Relaxed structures from a DFT study of Cu substituting for Ru at the Σ9 (221)[1-10] symmetric tilt grain boundary in CsCl-type RuAl

They can include metastable forms and reference structures, such as a clean host or a free molecule. Learned potentials proposed many of the starting structures, and made any amorphous part.

A slab (Al72CuRu71, net moment 6.6 μB), relaxed in r2SCAN with the first 21 atoms held:
144
Lattice="6.328 6.328 0 -6.328 6.328 0 0 0 36.23" pbc="T T F"
Al -2.109 6.254 15.664
Al 2.109 6.254 15.664
Al 0 12.582 15.664
Ru -4.219 7.867 16.067
Ru 0 7.867 16.067
Ru 4.219 7.867 16.067
Ru -2.109 4.2 17.331
Ru 2.109 4.2 17.331
Al -4.219 5.71 17.33
Al 0 5.71 17.33
Al 4.219 5.71 17.33
Ru 0 10.528 17.331
Al 0 2.807 17.37
Al -2.109 9.135 17.37
Al 2.109 9.135 17.37
Ru -4.219 7.859 18.601
Ru 0 7.859 18.601
Ru 4.219 7.859 18.601
Al -2.109 6.256 18.995
Al 2.109 6.256 18.995
Al 0 12.584 18.995
Ru -4.179 4.922 6.487
Ru 4.179 4.923 6.486
Ru -0.002 4.993 6.506
Al -2.14 6.449 6.776
Al 2.138 6.448 6.776
Al 0.001 12.626 6.852
Ru -4.258 7.705 7.268
Ru -0.001 7.73 7.264
Ru 4.256 7.704 7.267
Al -2.134 9.045 7.748
Al 2.132 9.044 7.748
Al -0.001 2.721 7.772
Ru -2.105 4.216 8.023
Ru 2.103 4.215 8.022
Cu -0.001 10.44 8.147
Al -4.213 5.658 8.81
Al -0.001 5.669 8.843
Al 4.212 5.657 8.81
Ru -0.001 0.667 9.291
Ru -2.115 7.021 9.267
Ru 2.115 7.02 9.267
Al -2.113 2.114 9.73
Al 2.111 2.113 9.731
Al 0 8.379 9.77
Ru 0 3.493 10.201
Ru -2.086 9.829 10.184
Ru 2.085 9.829 10.183
Al -2.116 4.88 10.664
Al 2.115 4.88 10.664
Al 0 11.227 10.756
Ru -4.219 6.319 11.216
Ru 0 6.297 11.238
Ru 4.219 6.32 11.216
Al 0 1.431 11.782
Al -2.106 7.757 11.767
Al 2.106 7.757 11.767
Ru -2.115 2.813 12.222
Ru 2.115 2.813 12.222
Ru -0.001 9.134 12.233
Al -0.001 4.168 12.688
Al -2.107 10.514 12.681
Al 2.106 10.513 12.681
Ru -2.11 5.628 13.166
Ru 2.108 5.628 13.166
Ru -0.001 11.964 13.192
Al -4.214 7.01 13.641
Al 4.213 7.009 13.641
Al 0 7.007 13.652
Ru 0 2.109 14.392
Ru -2.11 8.439 14.396
Ru 2.112 8.439 14.396
Al -2.107 3.61 14.669
Al 2.108 3.61 14.669
Al 0.001 9.937 14.677
Ru -4.217 4.896 15.14
Ru 0 4.896 15.141
Ru 4.217 4.896 15.14
Ru -4.219 4.89 19.518
Ru -0.001 4.89 19.518
Ru 4.218 4.89 19.518
Al -2.11 3.608 19.982
Al 2.108 3.607 19.982
Al -0.001 9.935 19.982
Ru -0.002 2.097 20.278
Ru -2.111 8.425 20.279
Ru 2.107 8.425 20.279
Al -4.221 6.988 21.029
Al -0.002 6.988 21.029
Al 4.216 6.988 21.029
Ru -2.112 5.624 21.489
Ru 2.107 5.623 21.489
Ru -0.002 11.952 21.489
Al -0.002 4.188 21.975
Al -2.112 10.516 21.975
Al 2.107 10.516 21.975
Ru -2.112 2.798 22.42
Ru 2.107 2.798 22.42
Ru -0.002 9.126 22.42
Al -0.002 1.427 22.899
Al -2.112 7.755 22.899
Al 2.107 7.755 22.899
Ru -4.222 6.321 23.477
Ru -0.003 6.321 23.477
Ru 4.216 6.321 23.477
Al -2.112 4.882 23.955
Al 2.107 4.882 23.955
Al -0.003 11.21 23.955
Ru -0.003 3.507 24.443
Ru -2.112 9.835 24.443
Ru 2.107 9.835 24.443
Al -2.112 2.123 24.914
Al 2.107 2.123 24.914
Al -0.003 8.45 24.914
Ru -0.002 0.68 25.411
Ru -2.112 7.008 25.411
Ru 2.107 7.008 25.411
Al -4.221 5.586 25.973
Al -0.003 5.586 25.973
Al 4.216 5.586 25.973
Ru -2.112 4.217 26.447
Ru 2.106 4.217 26.448
Ru -0.003 10.545 26.448
Al -0.003 2.788 26.903
Al -2.113 9.116 26.903
Al 2.106 9.116 26.903
Ru -4.222 7.711 27.359
Ru -0.003 7.711 27.359
Ru 4.215 7.711 27.359
Al -2.113 6.328 27.901
Al 2.106 6.328 27.901
Al 6.324 6.328 27.902
Ru -4.222 4.895 28.494
Ru -0.004 4.895 28.494
Ru 4.215 4.895 28.494
Al -2.113 3.473 28.87
Al 2.106 3.473 28.87
Al -0.003 9.801 28.87
Ru -0.003 2.109 29.372
Ru -2.112 8.437 29.372
Ru 2.106 8.437 29.372
Al -4.223 7.091 29.735
Al -0.004 7.091 29.735
Al 4.215 7.091 29.735

A slab (Al72CuRu71, net moment 8.3 μB), relaxed in r2SCAN with the first 21 atoms held:
144
Lattice="6.328 6.328 0 -6.328 6.328 0 0 0 36.23" pbc="T T F"
Al -2.109 6.254 15.664
Al 2.109 6.254 15.664
Al 0 12.582 15.664
Ru -4.219 7.867 16.067
Ru 0 7.867 16.067
Ru 4.219 7.867 16.067
Ru -2.109 4.2 17.331
Ru 2.109 4.2 17.331
Al -4.219 5.71 17.33
Al 0 5.71 17.33
Al 4.219 5.71 17.33
Ru 0 10.528 17.331
Al 0 2.807 17.37
Al -2.109 9.135 17.37
Al 2.109 9.135 17.37
Ru -4.219 7.859 18.601
Ru 0 7.859 18.601
Ru 4.219 7.859 18.601
Al -2.109 6.256 18.995
Al 2.109 6.256 18.995
Al 0 12.584 18.995
Ru -4.221 4.966 6.488
Ru -0.001 4.968 6.487
Ru 4.219 4.966 6.488
Al -0.001 0.104 6.807
Al -2.112 6.429 6.808
Al 2.109 6.429 6.808
Ru -4.22 7.699 7.258
Ru -0.001 7.697 7.257
Ru 4.218 7.699 7.258
Al -0.001 2.721 7.772
Al -2.11 9.048 7.772
Al 2.107 9.048 7.772
Ru -2.111 4.198 8.025
Ru 2.108 4.198 8.024
Ru -0.002 10.527 8.023
Al -0.001 5.649 8.837
Al -4.219 5.65 8.837
Al 4.217 5.65 8.837
Ru -0.001 0.684 9.278
Ru -2.11 7.012 9.278
Ru 2.108 7.012 9.278
Al -2.11 2.109 9.739
Al 2.109 2.109 9.739
Al -0.001 8.437 9.739
Ru -0.001 3.494 10.201
Ru -2.11 9.822 10.201
Ru 2.108 9.822 10.201
Al -2.11 4.874 10.67
Al 2.109 4.873 10.67
Al 0 11.202 10.67
Ru -4.219 6.319 11.228
Ru 0 6.319 11.228
Ru 4.219 6.319 11.228
Al 0 1.436 11.774
Al -2.11 7.763 11.774
Al 2.109 7.763 11.774
Ru -2.11 2.812 12.232
Ru 2.109 2.812 12.232
Ru -0.001 9.14 12.232
Al -0.001 4.18 12.684
Al -2.11 10.508 12.684
Al 2.108 10.508 12.684
Ru -2.11 5.631 13.167
Ru 2.108 5.631 13.167
Ru -0.001 11.959 13.167
Al -4.219 7.009 13.649
Al 0 7.009 13.649
Al 4.218 7.009 13.649
Ru 0.001 2.11 14.4
Ru -2.109 8.438 14.4
Ru 2.11 8.438 14.4
Al -2.109 3.613 14.674
Al 2.11 3.613 14.674
Al 0.001 9.94 14.673
Ru -4.218 4.896 15.141
Ru 0 4.897 15.14
Ru 4.219 4.896 15.141
Ru -4.217 4.891 19.519
Ru 0 4.89 19.518
Ru 4.217 4.891 19.519
Al -2.108 3.605 19.989
Al 2.108 3.605 19.989
Al 0 9.935 19.98
Ru 0 2.098 20.286
Ru -2.109 8.427 20.278
Ru 2.109 8.427 20.278
Al -4.215 6.995 21.032
Al -0.001 6.99 21.026
Al 4.214 6.995 21.033
Ru -2.109 5.623 21.491
Ru 2.107 5.623 21.491
Ru -0.001 11.959 21.469
Al -0.001 4.168 21.971
Al -2.107 10.518 21.982
Al 2.106 10.518 21.982
Ru -2.121 2.802 22.432
Ru 2.12 2.802 22.432
Ru -0.001 9.126 22.419
Al -0.001 1.425 22.904
Al -2.106 7.75 22.909
Al 2.105 7.751 22.909
Ru -4.221 6.321 23.472
Ru -0.001 6.289 23.459
Ru 4.219 6.321 23.472
Al -0.001 11.233 23.893
Al -2.121 4.883 23.966
Al 2.119 4.883 23.966
Ru -0.001 3.5 24.446
Ru -2.072 9.84 24.475
Ru 2.07 9.84 24.475
Al -2.115 2.117 24.921
Al 2.114 2.117 24.921
Al 0 8.389 24.869
Ru 0 0.642 25.423
Ru -2.098 7.017 25.422
Ru 2.098 7.016 25.422
Al -4.187 5.618 25.951
Al 0 5.588 25.969
Al 4.187 5.617 25.951
Cu -0.001 10.528 26.423
Ru -2.125 4.216 26.454
Ru 2.124 4.216 26.454
Al -0.001 2.791 26.897
Al -2.148 9.088 26.929
Al 2.146 9.088 26.928
Ru -0.001 7.761 27.346
Ru -4.234 7.708 27.369
Ru 4.231 7.707 27.37
Al -0.001 0.046 27.916
Al -2.117 6.321 27.916
Al 2.114 6.321 27.916
Ru -4.31 4.894 28.426
Ru 4.308 4.894 28.427
Ru -0.001 4.889 28.475
Al -2.156 3.504 28.88
Al 2.155 3.504 28.88
Al -0.001 9.773 28.944
Ru -0.001 2.156 29.372
Ru -2.103 8.42 29.382
Ru 2.102 8.42 29.381
Al -4.211 7.074 29.736
Al -0.001 7.054 29.726
Al 4.209 7.075 29.736
